Relaxed structures: CoV on amorphous Al2O3

The learned potential PET-MAD made the oxide and the electrode by melting and quenching. DFT then relaxed the atoms toward forces of 0.1 eV/Å.

A periodic stack of oxide and electrode (Al58Co49O87V48), relaxed in r2SCAN:
242
Lattice="10.5 0 0 0 10.5 0 0 0 27.8675" pbc="T T T"
O 8.682 2.108 0.18
Al 1.388 2.76 0.272
O 0.687 6.369 0.262
O 6.245 6.422 0.379
O 8.734 8.05 0.406
Al 8.159 9.799 0.387
O 3.063 2.101 0.541
O 8.889 5.546 0.617
Al 4.493 1.039 0.687
O 0.668 0.992 1.147
O 0.048 3.645 1.099
Al 4.976 5.436 1.127
Al 7.381 7.352 1.323
O 2.197 8.9 1.302
O 3.358 6.034 1.436
O 6.722 8.953 1.464
Al 10.348 5.319 1.694
O 8.369 0.215 1.938
Al 8.973 1.905 1.933
O 5.528 0.882 2.112
O 7.657 3.003 2.526
O 5.655 4.673 2.517
Al 6.704 10.089 2.798
Al 0.733 0.652 2.857
O 0.995 5.952 2.895
O 7.289 6.624 2.926
Al 2.027 9.029 2.964
Al 7.54 4.758 3.1
Al 2.703 6.137 3.058
Al 6.268 2.097 3.2
O 9.302 5.079 3.286
O 10.175 1.95 3.357
O 0.283 9.466 3.387
O 2.397 0.235 3.452
O 2.733 7.717 3.877
O 3.208 4.763 3.998
O 7.069 0.804 4.134
O 5.877 8.955 4.084
O 4.991 2.72 4.19
Al 5.028 4.523 4.222
Al 0.006 5.77 4.391
Al 6.52 7.287 4.373
O 6.923 4.381 4.731
O 5.164 6.234 4.859
Al 10.477 2.634 5.018
Al 10.462 9.046 5.098
O 0.677 4.332 5.24
O 0.342 7.296 5.246
Al 2.406 0.457 5.259
O 1.383 1.783 5.496
Al 2.472 4.452 5.633
O 4.123 0.551 5.711
O 8.886 2.352 5.74
O 7.613 7.365 5.697
Al 2.311 7.775 5.681
Al 5.166 9.585 5.662
Al 7.725 0.847 5.805
O 1.612 9.431 5.763
O 9.079 9.847 5.829
Al 4.799 2.219 5.905
Al 7.585 3.544 6.127
O 4.083 8.293 6.236
O 3.829 3.602 6.309
O 2.743 6.133 6.284
O 6.489 2.169 6.422
Al 4.5 6.57 6.491
O 6.657 9.98 6.521
Al 7.924 8.743 6.676
O 8.045 4.636 7.379
O 5.644 6.027 7.66
Al 7.38 6.151 8.143
O 7.931 7.966 8.252
Co 1.821 4.686 9.095
V 8.434 3.782 9.178
Co 4.578 2.331 9.424
V 5.107 5.077 9.362
Co 0.068 9.269 9.768
V 7.665 9.569 9.763
V 9.354 1.139 9.938
V 6.766 1.577 9.857
V 9.055 7.427 9.898
V 2.768 8.914 9.897
Co 4.821 10.442 9.934
Co 3.311 6.307 9.993
Co 10.105 5.105 10.123
Co 1.025 7.074 10.082
Co 2.816 1.347 10.492
V 5.299 7.892 10.455
V 0.861 2.909 10.586
V 7.591 5.543 10.746
Co 3.451 3.824 10.791
Co 6.098 3.57 10.971
V 1.026 0.2 11.282
Co 1.626 5.186 11.324
Co 8.563 3.29 11.366
Co 9.217 9.582 11.748
V 6.195 9.912 11.742
V 5.277 5.823 11.838
V 4.853 1.728 11.944
V 7.812 1.216 12.007
V 3.033 7.166 12.119
V 7.541 7.523 12.117
Co 1.174 8.508 12.09
V 3.538 9.888 12.069
V 10.11 6.561 12.221
Co 10.252 1.646 12.455
Co 10.338 4.003 12.563
V 2.42 2.183 12.868
Co 4.247 4.095 12.979
Co 5.188 7.978 13.027
Co 8.2 5.285 13.097
V 6.569 3.585 13.368
V 1.786 4.94 13.478
Co 7.414 9.291 13.644
Co 9.751 8.35 13.781
V 1.164 10.217 13.883
V 9.206 0.344 14.073
Co 6.119 6.031 14.093
V 4.984 10.269 14.086
Co 6.889 1.2 14.2
Co 8.751 2.891 14.157
Co 3.634 6.18 14.228
Co 3.192 8.679 14.256
Co 4.763 2.237 14.376
V 1.316 7.26 14.399
V 9.874 5.225 14.629
V 0.616 2.604 14.651
Co 2.907 3.64 15.036
V 7.995 7.186 14.96
V 2.767 1.004 15.239
Co 5.656 8.115 15.373
V 5.062 4.576 15.497
Co 7.686 4.778 15.503
V 7.239 9.765 15.845
Co 10.188 7.221 15.96
Co 9.633 9.411 15.963
Co 8.559 1.219 16.135
V 6.809 2.755 16.119
V 1.293 5.091 16.09
Co 5.409 0.738 16.209
V 1.571 9.064 16.197
Co 0.427 0.846 16.284
V 3.61 7.091 16.269
Co 3.921 9.509 16.441
V 9.634 3.357 16.678
V 4.124 2.464 16.865
Co 1.662 2.839 16.969
V 6.477 6.217 17.053
Co 3.175 4.786 17.306
Co 7.939 8.069 17.277
V 9.406 5.697 17.399
Co 2.402 0.564 17.71
Co 1.463 7.01 17.704
Co 6.846 0.22 17.95
Co 7.482 4.239 17.943
V 5.646 8.64 17.925
Co 5.219 4.216 18.069
V 9.043 10.309 18.09
Co 0.71 9.558 18.265
Co 4.494 0.351 18.431
Co 8.493 2.03 18.394
Co 4.356 6.491 18.432
V 3.022 8.605 18.499
V 0.43 1.831 18.618
V 9.853 7.732 18.6
V 1.056 4.575 18.726
V 6.091 2.122 18.937
Co 3.078 2.599 18.893
V 9.011 3.982 19.456
Al 6.486 5.417 20.056
O 2.006 5.437 20.294
O 9.634 7.373 20.461
O 5.934 1.674 20.749
Al 0.691 6.537 20.935
O 6.66 7.088 20.89
O 7.932 4.713 21.006
O 5.166 4.437 21.105
Al 3.501 5.132 21.207
Al 8.238 7.836 21.45
O 7.768 9.478 21.647
Al 6.62 0.25 21.674
Al 5.374 7.84 21.895
Al 5.653 2.921 22.02
O 0.058 5.087 21.95
O 3.913 6.766 21.971
O 1.346 7.565 22.181
O 5.101 9.665 22.209
Al 8.87 5.045 22.449
O 2.772 4.202 22.64
O 6.911 1.589 22.905
O 4.334 1.912 22.933
O 8.838 6.855 22.982
Al 1.137 4.628 23.262
Al 2.611 7.033 23.273
Al 4.141 0.114 23.383
O 6.095 7.196 23.398
O 8.846 3.74 23.561
O 5.769 3.873 23.596
Al 2.821 2.577 23.78
O 2.459 0.592 23.856
Al 8.09 2.274 24.022
Al 5.512 5.566 23.977
O 1.147 3.092 24.126
O 1.169 6.158 24.219
Al 10.21 7.281 24.17
O 3.041 8.524 24.327
O 0.115 9.091 24.443
O 3.901 6.099 24.502
Al 5.394 2.23 24.576
O 9.428 1.28 24.725
Al 1.751 9.722 24.721
O 7.76 9.232 24.831
O 5.074 0.397 24.874
Al 7.071 7.65 24.858
Al 9.219 10.031 25.207
O 3.824 2.848 25.29
O 6.969 2.27 25.386
Al 10.484 2.659 25.364
O 6.625 5.925 25.369
Al 4.04 7.516 25.476
O 9.285 7.049 25.682
O 5.563 8.285 25.844
O 9.846 4.001 26.192
Al 5.666 10 26.277
O 1.778 9.803 26.529
O 0.906 1.855 26.647
Al 6.389 5.24 26.916
O 3.097 7.356 26.949
O 9.55 10.092 26.98
Al 3.829 3.216 27.053
O 6.992 0.188 27.199
Al 7.071 2.081 27.154
Al 0.566 0.306 27.399
O 7.286 3.895 27.376
O 2.272 4.197 27.38
O 4.734 4.737 27.371
Al 9.638 6.82 27.363
O 5.305 2.143 27.46
O 4.336 10.032 27.582
Al 9.04 3.86 27.685
Al 2.905 8.998 27.654
Al 2.339 5.919 27.763

A periodic stack of oxide and electrode (Al58Co49O87V48), relaxed in r2SCAN:
242
Lattice="10.5 0 0 0 10.5 0 0 0 27.1088" pbc="T T T"
O 5.438 0.85 0.076
O 2.654 1.424 0.239
O 7.009 7.463 0.322
O 2.378 9.535 0.374
Al 8.55 1.069 0.503
Al 2.317 7.673 0.812
Al 0.551 9.744 0.77
O 0.354 2.969 1.05
O 4.183 7.663 1.014
O 5.436 3.497 1.08
Al 6.877 4.533 1.207
Al 1.502 4.491 1.313
O 0.695 8.147 1.628
Al 2.795 0.42 1.726
O 2.181 6.171 1.774
O 10.406 5.163 1.939
Al 7.346 7.356 2.109
O 1.056 0.321 2.212
O 8.806 1.076 2.177
Al 9.679 3.554 2.221
O 6.554 5.815 2.33
O 7.963 3.831 2.374
Al 4.337 3.236 2.482
O 2.784 4.012 2.488
Al 0.139 6.783 2.619
Al 4.505 8.078 2.702
O 3.833 1.58 2.806
O 6.25 8.506 2.917
O 3.692 9.642 2.918
O 8.897 7.302 2.993
Al 10.207 0.954 3.218
Al 2.657 5.536 3.482
O 10.189 2.743 3.708
O 4.07 6.658 3.725
O 5.263 3.945 3.86
Al 7.087 4.673 3.883
Al 4.241 0.43 4.052
O 1.177 6.384 4.062
O 6.01 0.476 4.519
Al 6.497 9.267 4.54
O 10.039 0.006 4.608
O 9.028 5.183 4.656
O 6.844 6.28 4.829
Al 8.562 6.942 4.835
O 7.535 3.182 4.942
Al 9.283 3.5 5.036
O 2.647 4.155 5.034
Al 5.163 6.691 5.19
O 7.942 8.72 5.246
O 5.064 8.492 5.289
Al 4.365 3.98 5.462
O 3.432 0.256 5.614
Al 6.601 1.855 5.585
O 10.026 7.66 5.738
Al 1.062 6.82 5.767
Al 9.526 9.398 5.769
O 4.976 2.428 6.095
O 2.451 7.821 6.125
Al 1.478 3.665 6.326
O 4.684 5.461 6.271
Al 3.643 9.093 6.293
O 10.266 2.863 6.384
O 0.987 5.331 6.756
O 7.715 1.362 6.853
Al 3.883 1.339 7.099
O 2.473 2.517 7.262
O 9.824 10.289 7.285
Al 9.485 1.586 7.514
Co 3.228 7.218 7.916
Co 7.061 6.353 8.266
Co 4.936 9.44 8.28
V 7.024 0.732 8.566
V 1.059 5.457 8.704
V 8.719 4.232 8.986
V 9.217 9.836 9.044
V 2.322 2.529 9.216
Co 3.594 5.12 9.25
Co 9.157 7.117 9.169
V 2.486 9.89 9.165
V 7.038 8.589 9.311
Co 4.844 0.938 9.382
V 4.995 7.021 9.435
Co 6.171 4.441 9.537
Co 0.351 3.293 10.015
V 2.267 7.282 9.97
Co 0.343 8.647 10.2
V 9.14 1.592 10.298
Co 6.822 2.245 10.346
Co 0.882 0.765 10.384
V 4.486 3.109 10.496
Co 4.335 9.234 10.461
V 7.42 6.062 10.594
Co 10.323 5.693 10.662
V 6.938 10.297 11.021
Co 3.35 0.931 11.158
Co 8.511 3.936 11.175
V 2.281 4.932 11.179
Co 4.913 5.543 11.305
Co 8.545 7.991 11.294
Co 6.01 8.021 11.607
Co 1.95 2.665 11.736
V 2.022 9.52 11.83
V 9.623 9.968 11.92
V 3.652 7.368 11.981
V 6.369 3.947 12.148
V 0.745 7.461 12.232
V 10.4 3.691 12.463
V 5.496 1.385 12.583
V 8.161 1.73 12.644
Co 4.517 9.759 12.686
V 0.444 1.226 12.914
V 3.784 3.368 12.947
V 9.415 5.982 12.91
V 6.968 6.576 13.141
V 7.318 9.455 13.412
Co 2.804 0.9 13.452
Co 4.427 5.709 13.588
Co 9.302 8.229 13.62
Co 8.124 4.178 13.712
V 1.985 5.36 13.659
Co 2.646 7.795 13.911
Co 5.183 7.945 14.04
V 0.803 9.401 14.139
Co 1.71 3.036 14.353
Co 5.887 3.493 14.385
Co 9.275 0.112 14.547
Co 9.712 2.417 14.502
Co 10.281 4.661 14.744
Co 5.682 10.363 14.714
Co 0.533 6.908 14.86
V 7.124 1.676 15.034
V 3.468 9.613 15.103
V 4.117 1.791 15.232
Co 8.508 6.33 15.151
Co 1.279 0.936 15.388
V 3.859 4.268 15.473
V 6.224 5.701 15.461
V 3.629 6.786 15.793
V 9.192 8.374 15.902
V 6.256 8.148 16.049
V 8.224 3.891 16.079
Co 1.682 4.91 16.163
Co 1.617 8.51 16.215
Co 7.662 10.159 16.399
Co 0.198 3.152 16.534
Co 9.086 1.53 16.62
Co 2.414 2.561 16.749
V 5.365 0.111 16.894
V 5.806 3.266 16.906
V 10.042 5.714 17.01
V 10.492 10.332 17.021
Co 2.765 0.156 17.157
Co 4.034 8.546 17.323
Co 7.825 6.618 17.558
V 5.273 6.132 17.675
Co 2.044 6.662 17.665
Co 3.383 4.557 17.754
Co 10.231 7.932 17.898
V 7.403 1.766 18.121
V 4.201 1.964 18.154
V 7.925 8.652 18.236
Co 7.482 4.51 18.303
V 9.513 3.4 18.503
V 1.726 8.91 18.56
Co 5.239 4.083 19.073
Al 4.013 10.016 19.388
O 4.47 1.196 19.916
O 7.385 1.073 19.976
O 7.921 8.477 20.155
O 2.369 9.662 20.202
O 10.148 3.11 20.327
Al 7.422 6.731 20.537
Al 8.912 1.781 20.602
O 5.181 9.421 20.649
O 10.021 0.341 20.782
O 4.72 3.76 20.916
Al 1.318 0.28 21.041
O 2.172 1.838 20.97
Al 6.291 0.251 21.101
O 5.62 6.73 21.108
Al 9.088 9.303 21.209
Al 1.123 3.217 21.324
Al 4.037 2.149 21.388
O 7.357 4.934 21.506
O 2.076 4.575 21.745
Al 5.609 5.04 21.675
O 10.45 8.271 21.68
Al 4.794 8.142 21.76
O 7.755 10.162 22.154
O 5.456 1.286 22.267
O 8.383 2.328 22.305
O 8.167 7.228 22.368
Al 8.34 4.1 22.691
Al 9.914 6.917 22.682
O 3.306 8.289 22.696
O 1.293 10.397 22.784
O 0.554 2.694 22.985
Al 3.222 4.33 23.023
O 9.862 5.102 22.961
O 3.657 2.635 23.132
O 5.672 8.631 23.23
O 4.865 5.067 23.288
Al 1.682 8.722 23.305
Al 7.972 0.923 23.387
Al 7.167 7.848 23.697
Al 0.566 1.138 23.829
O 0.592 7.426 23.927
Al 5.024 1.76 24.001
Al 0.508 4.154 24.026
O 9.46 0.451 24.258
O 7.601 4.074 24.295
Al 4.2 9.103 24.265
O 2.15 4.832 24.366
O 6.661 0.89 24.552
O 4.206 0.377 24.793
Al 5.872 4.884 24.847
O 6.703 6.511 24.778
O 8.288 8.411 24.929
O 2.486 9.17 24.868
O 1.535 1.357 25.228
O 5.324 3.15 25.274
O 10.218 3.429 25.445
Al 0.381 7.236 25.676
Al 9.209 9.82 25.694
Al 8.541 3.88 25.828
O 5.243 8.775 25.759
Al 2.737 0.191 25.941
Al 2.847 5.341 25.933
O 9.566 6.106 25.881
O 4.583 5.799 26.012
Al 7.967 6.791 26.033
Al 6.157 10.337 25.996
O 1.951 6.812 26.366
O 10.447 8.766 26.373
Al 1.199 2.388 26.704
O 7.408 5.002 26.707
O 7.795 10.221 26.712
Al 5.876 2.446 26.819
O 7.772 2.523 26.848
O 2.154 4.042 26.838
Al 5.277 7.329 26.767
O 10.141 0.574 26.955

A periodic stack of oxide and electrode (Al58Co49O87V48), relaxed in r2SCAN:
242
Lattice="10.5 0 0 0 10.5 0 0 0 27.3808" pbc="T T T"
O 8.266 8.695 0.052
O 5.956 0.393 0.283
O 0.5 1.061 0.28
O 5.638 7.754 0.395
O 8.152 2.217 0.453
Al 6.382 6.197 0.563
Al 6.566 9.219 0.57
Al 9.347 7.48 0.746
Al 9.677 1.786 1.179
Al 1.973 1.73 1.298
O 4.902 5.336 1.312
Al 3.375 6.374 1.301
Al 1.839 9.07 1.474
O 7.917 6.623 1.559
Al 6.99 1.216 1.696
O 0.355 7.993 1.702
O 2.969 3.09 1.949
O 5.865 2.496 2.083
Al 4.672 3.699 2.221
O 3.134 7.999 2.199
O 6.903 9.866 2.219
O 2.109 0.168 2.255
O 2.07 5.575 2.288
O 0.448 2.425 2.373
O 8.738 1.169 2.564
Al 0.942 6.761 2.967
Al 8.173 6.325 3.238
O 9.913 5.983 3.284
Al 2.261 3.95 3.364
Al 9.936 1.657 3.741
O 4.023 4.468 3.722
O 7.8 4.739 3.899
Al 6.869 9.317 3.877
Al 2.106 0.562 3.992
Al 3.511 8.212 4.013
O 7.962 7.812 4.187
O 5.374 8.371 4.172
O 1.582 7.728 4.294
O 2.479 2.241 4.373
Al 9.766 4.675 4.526
O 0.399 0.365 4.55
O 1.126 4.683 4.631
O 3.211 9.893 4.681
O 7.193 0.196 4.878
O 9.668 2.918 4.877
O 5.276 2.498 5.285
Al 4.29 5.194 5.274
O 3.771 6.892 5.276
Al 7.319 4.626 5.624
Al 3.638 2.459 5.723
Al 6.6 1.542 5.827
O 5.906 5.684 5.784
Al 5.401 7.569 5.817
O 8.861 5.691 5.881
Al 8.491 7.467 5.907
Al 1.158 7.748 6.018
O 9.955 8.422 6.084
Al 0.067 10.133 6.188
O 7.635 3 6.286
O 3.25 4.139 6.253
Al 1.571 4.662 6.388
Al 3.307 9.992 6.531
O 6.983 8.038 6.642
O 1.645 9.352 6.65
Al 9.359 2.627 6.774
O 4.696 8.962 6.808
O 3.252 1.201 6.875
O 9.78 0.902 7.046
O 0.3 3.675 7.038
O 1.423 6.321 6.968
O 6.305 0.711 7.366
Al 6.231 9.448 7.676
Co 3.249 1.731 8.784
Co 6.846 7.192 8.823
V 0.089 3.915 8.937
V 1.698 6.252 8.992
V 9.666 0.864 9.132
Co 8.675 5.379 9.084
V 6.65 1.286 9.179
Co 0.127 8.574 9.161
Co 8.341 2.894 9.289
Co 2.844 4.167 9.624
Co 7.977 9.688 9.606
Co 2.901 8.176 9.656
V 6.595 4.842 9.794
Co 1.326 2.25 9.895
Co 4.036 0 9.952
V 1.66 10.348 10.1
V 5.745 8.845 10.239
V 4.829 2.912 10.294
V 4.385 6.178 10.316
V 8.58 7.549 10.264
Co 10.439 5.876 10.62
Co 9.873 9.724 11.147
V 9.478 3.342 11.23
V 0.89 7.961 11.216
Co 8.251 0.959 11.308
Co 7.07 2.921 11.408
Co 2.413 6.264 11.446
Co 6.327 7.068 11.381
V 1.372 4.004 11.488
Co 8.222 5.491 11.504
V 5.565 0.562 11.571
Co 0.281 1.301 11.792
V 2.991 1.667 11.779
V 3.536 8.772 11.776
Co 7.606 9.224 11.976
V 3.817 4.255 12.137
Co 5.971 4.873 12.214
Co 9.338 7.636 12.537
Co 1.703 9.876 12.522
V 10.034 5.448 13.12
Co 5.591 8.811 13.123
V 5.634 2.643 13.24
V 4.37 6.643 13.155
Co 7.966 4.059 13.36
V 8.928 1.947 13.472
V 7.24 6.668 13.527
Co 4.148 0.441 13.572
V 6.887 0.561 13.601
V 0.556 3.173 13.589
Co 2.15 5.055 13.584
V 9.841 9.957 13.594
V 1.436 7.371 13.652
Co 1.635 1.127 13.975
V 3.339 2.836 14.222
V 3.295 8.83 14.418
V 7.717 8.912 14.626
V 5.706 4.843 14.856
Co 9.725 7.434 14.855
Co 1.108 9.491 15.026
Co 8.475 5.385 15.212
Co 5.318 7.457 15.247
Co 7.27 2.958 15.36
Co 0.493 5.366 15.351
V 3.184 5.93 15.376
Co 5.266 1.72 15.463
V 5.444 9.796 15.454
V 9.64 3.386 15.61
V 8.206 0.715 15.691
Co 0.166 1.173 15.763
Co 1.754 3.336 15.782
V 3.011 0.798 16.025
V 7.316 7.084 16.308
Co 1.441 7.504 16.262
V 9.68 9.037 16.498
V 4.169 3.558 16.705
Co 3.451 8.609 16.741
V 7.367 4.62 17.174
V 9.771 6.346 17.187
V 4.775 5.935 17.256
Co 1.234 10.064 17.35
V 1.944 5.208 17.393
Co 7.362 9.834 17.408
Co 5.003 0.114 17.513
V 6.407 1.984 17.473
Co 8.697 2.385 17.51
Co 10.341 4.13 17.73
V 1.641 2.215 17.76
V 5.55 8.313 17.881
V 9.73 0.55 18.12
Co 8.364 7.952 18.271
Co 3.895 1.97 18.499
Co 5.76 3.928 18.62
Co 2.926 7.053 18.646
V 0.749 8.039 18.579
V 3.014 10.134 18.571
Co 6.729 6.338 18.781
Co 3.365 4.316 18.904
Al 7.97 10.016 19.847
O 9.543 0.353 20.031
Al 7.882 2.497 19.956
O 0.298 8.595 20.359
O 6.583 3.683 20.606
O 3.003 6.915 20.599
O 2.528 10.204 20.575
O 7.104 0.885 20.654
O 6.648 6.273 20.695
Al 0.613 10.412 20.738
O 4.542 1.612 20.799
O 1.045 1.896 20.762
O 3.449 4.006 20.89
O 5.117 9.087 20.911
Al 2.767 1.564 20.971
O 8.977 3.497 21.041
Al 3.327 8.601 21.053
Al 5.016 3.283 21.236
O 7.97 8.754 21.232
Al 5.594 0.295 21.335
Al 6.392 7.862 21.341
Al 7.746 4.983 21.45
Al 9.54 7.882 21.36
Al 2.653 5.44 21.515
O 9.16 6.162 21.532
Al 0.144 3.219 21.563
O 0.985 4.862 21.867
O 0.609 10.263 22.515
O 2.777 1.551 22.798
Al 10.382 5.936 22.806
O 0.076 7.685 22.84
O 2.958 8.37 22.766
O 5.126 3.201 22.986
O 5.831 7.628 23.022
O 5.306 0.307 23.051
O 3.457 5.674 23.08
O 0.147 2.648 23.243
O 7.366 5.113 23.166
Al 1.319 8.782 23.544
Al 1.223 1.082 23.585
Al 4.136 7.259 23.716
Al 4.289 1.756 23.767
Al 4.46 4.492 24.038
Al 6.726 6.434 24.053
O 10.268 5.323 24.441
Al 5.338 9.849 24.596
O 1.784 10.118 24.669
O 3.54 3.213 24.805
O 5.189 5.911 24.782
Al 10.496 3.469 24.85
O 1.657 7.424 24.943
O 8.096 7.081 25.02
O 4.216 8.485 25.069
O 6.875 9.542 25.241
O 4.505 0.766 25.261
O 1.006 1.859 25.311
Al 8.378 8.842 25.626
O 9.883 9.674 25.565
O 8.949 3.695 25.698
Al 8.85 5.571 25.731
Al 2.362 2.841 25.986
Al 0.792 0.03 26.135
O 1.326 4.271 26.056
Al 1.166 6.075 26.053
Al 2.774 8.259 26.053
O 5.867 2.906 26.357
Al 7.473 3.372 26.669
Al 4.928 1.527 26.78
O 7.363 5.188 26.844
O 10.051 6.389 26.879
O 2.619 6.718 27.104
O 1.976 9.402 27.147
O 3.119 1.839 27.224

A periodic stack of oxide and electrode (Al58Co49O87V48), relaxed in r2SCAN:
242
Lattice="10.5 0 0 0 10.5 0 0 0 26.7887" pbc="T T T"
O 8.003 3.084 0.136
O 9.046 5.698 0.246
O 5.233 3.268 0.375
O 8.153 0.392 0.473
O 5.993 6.576 0.491
Al 7.75 6.919 0.555
Al 5 5.118 0.733
O 3.71 8.171 0.781
O 3.274 5.099 1.232
Al 6.7 3.135 1.312
O 4.232 0.856 1.373
Al 0.469 2.188 1.41
O 0.894 6.403 1.423
Al 5.539 8.222 1.418
O 7.45 8.463 1.426
Al 2.683 10.464 1.562
Al 2.329 7.54 1.701
O 1.384 3.545 1.935
Al 8.125 0.817 2.146
O 6.28 4.59 2.139
O 1.641 1.164 2.241
O 6.636 1.758 2.382
O 9.521 1.924 2.394
O 8.296 6.473 2.54
O 1.922 9.126 2.463
Al 2.007 5.072 2.66
Al 10.071 6.402 2.684
O 5.363 9.533 2.756
Al 5.191 0.814 2.916
O 5.487 6.979 2.971
Al 8.272 8.47 3.085
O 2.755 6.695 3.207
O 10.042 8.103 3.181
Al 2.338 2.501 3.339
Al 6.806 5.816 3.262
O 8.115 10.158 3.343
O 0.381 5.262 3.707
O 3.837 1.597 3.808
O 2.895 4.112 3.873
Al 0.787 9.138 3.889
Al 10.07 1.616 4.043
Al 4.221 6.804 4.185
Al 5.887 9.166 4.447
O 10.427 10.488 4.52
O 1.058 2.35 4.561
O 7.326 8.11 4.616
O 5.863 0.441 4.833
O 7.219 5.474 4.915
O 4.392 8.357 5.033
O 8.716 1.793 5.097
O 4.649 5.452 5.273
O 1.503 8.529 5.397
Al 0.292 5.248 5.486
Al 4.294 1.604 5.56
Al 7.069 1.554 5.647
Al 3.191 4.527 5.589
O 5.773 2.781 5.687
O 9.719 6.632 5.721
Al 7.897 6.921 5.941
Al 6.191 4.554 6.114
O 1.912 5.62 6.112
Al 3.108 8.99 6.106
Al 9.446 0.276 6.154
O 3.055 2.847 6.205
O 3.487 0.189 6.263
Al 1.275 2.439 6.385
O 0.028 3.77 6.428
Al 0.256 7.89 6.632
O 9.448 9.085 6.597
O 0.367 1.035 6.929
O 7.766 0.595 6.956
O 7.81 4.046 6.958
O 3.092 7.936 7.492
Al 9.362 3.532 7.761
Co 5.045 5.992 8.105
V 1.998 6.414 8.126
Co 7.075 7.29 8.205
Co 3.859 0.3 8.275
Co 5.844 9.505 8.328
V 8.931 8.58 8.412
Co 2.963 2.493 8.53
Co 5.225 3.595 8.549
V 7.332 5.006 8.511
V 0.838 0.841 8.82
V 7.57 0.88 8.819
Co 10.297 6.677 9.04
Co 3.168 4.647 9.094
V 3.028 8.923 9.167
Co 0.726 8.932 9.299
Co 5.424 1.457 9.462
Co 9.249 2.111 9.616
Co 9.197 4.695 9.834
Co 5.459 7.819 9.826
Co 3.485 6.694 10.033
Co 7.527 9.266 10.04
V 1.224 3.425 10.156
V 6.846 3.171 10.381
V 5.381 5.367 10.364
V 7.978 6.836 10.37
V 9.64 10.493 10.441
V 2.966 1.018 10.498
Co 4.132 3.149 10.664
V 5.343 9.976 10.73
Co 1.428 7.272 10.875
Co 9.665 8.206 11.056
Co 7.557 0.96 11.443
Co 0.617 1.607 11.449
V 9.244 3.201 11.571
V 2.764 5.173 11.633
V 1.387 9.582 11.636
Co 7.551 5.076 11.678
V 10.342 5.794 11.71
Co 3.678 8.332 11.696
V 6.053 7.32 11.997
V 5.4 1.64 12.209
V 7.86 9.148 12.374
Co 3.576 0.052 12.468
V 5.233 4.241 12.538
V 2.914 2.541 12.689
Co 0.885 3.84 12.653
Co 9.695 10.431 12.844
Co 7.298 3.009 12.948
Co 8.45 6.953 12.91
Co 2.159 7.109 13.139
Co 4.435 6.309 13.22
Co 5.886 9.927 13.154
V 10.459 8.157 13.354
Co 9.134 4.657 13.535
Co 1.461 0.899 13.564
V 9.715 2.247 13.84
Co 6.837 5.404 13.904
V 2.905 4.564 14.092
Co 4.32 8.539 14.068
V 7.54 0.953 14.245
Co 2.12 9.346 14.203
Co 5.23 2.93 14.393
Co 0.718 5.647 14.386
V 6.5 7.523 14.586
V 4.106 0.741 14.681
Co 8.528 8.952 14.763
V 1.249 2.725 15.064
V 10.246 0.051 15.155
V 7.547 3.642 15.177
V 8.922 6.433 15.177
Co 3.188 6.864 15.335
V 4.941 5.123 15.439
V 0.963 7.84 15.669
V 6.067 9.753 15.662
Co 9.907 4.21 15.901
V 3.468 2.711 16.137
Co 3.423 9.138 16.232
V 1.875 0.363 16.293
V 6.344 1.829 16.407
V 9.174 2.097 16.381
V 2.042 5.039 16.439
Co 6.873 5.748 16.479
V 5.213 7.687 16.837
V 8.136 10.448 16.932
V 7.839 7.943 16.975
V 10.356 6.088 17.14
Co 10.134 8.968 17.062
V 4.625 0.366 17.314
Co 0.969 2.881 17.363
Co 5.459 3.796 17.428
Co 4.085 5.778 17.591
V 7.908 4.183 17.736
V 2.293 7.743 17.692
V 10.493 0.502 17.96
Co 2.62 1.425 18.25
Co 3.14 3.747 18.225
Co 7.783 1.768 18.397
O 10.312 6.362 18.993
Al 10.247 8.12 19.266
O 8.382 4.754 19.483
O 0.253 0.507 19.959
O 3.093 0.482 19.968
Al 10.135 5.033 20.129
O 1.587 8.274 20.097
O 8.095 1.959 20.374
Al 1.667 10.039 20.365
O 9.259 8.406 20.626
Al 9.773 1.734 20.742
O 0.133 3.3 20.701
O 5.19 2.52 20.814
O 1.386 5.581 20.826
Al 7.628 5.562 20.865
Al 3.752 1.611 21.079
O 6.734 7.101 21.174
Al 6.846 2.666 21.312
Al 2.23 7.056 21.402
O 6.515 4.409 21.542
O 2.963 3.138 21.56
Al 1.49 4.03 21.612
O 9.256 5.543 21.627
Al 4.612 4.099 21.654
O 3.988 5.766 21.652
Al 8.041 8.273 21.777
O 3.781 8.241 21.856
Al 5.138 7.058 22.014
O 1.816 10.24 22.181
O 9.624 0.994 22.443
O 7.255 9.624 22.474
O 4.226 0.765 22.623
Al 3.447 9.687 22.808
O 6.865 1.864 22.917
O 1.148 7.356 22.968
O 0.81 4.554 23.123
Al 10.147 6.154 23.069
Al 7.986 0.502 23.158
Al 0.642 0.587 23.224
O 8.646 7.349 23.203
O 4.889 3.647 23.458
Al 5.234 1.868 23.669
O 5.727 6.702 23.683
O 1.231 1.999 24.152
Al 7.455 6.871 24.385
O 3.244 8.942 24.431
Al 0.432 3.618 24.52
Al 5.35 5.069 24.455
Al 1.442 8.384 24.459
O 0.783 10.06 24.626
O 9.71 5.593 24.743
O 8.117 0.336 24.914
O 9.302 3.023 24.897
O 7.071 5.162 25.019
O 5.005 1.19 25.224
Al 1.536 1.036 25.682
Al 8.531 4.44 25.72
O 4.175 5.066 25.742
O 7.833 7.914 25.771
O 1.099 7.489 25.865
Al 8.813 1.627 26.041
O 1.126 4.522 25.957
Al 3.928 9.222 26.078
Al 7.391 9.628 26.23
O 2.726 2.446 26.331
Al 0.213 6.072 26.294
Al 2.755 4.234 26.52
O 5.636 9.323 26.523
O 0.086 1.518 26.635
O 2.567 10.338 26.571
Al 4.35 1.828 26.676
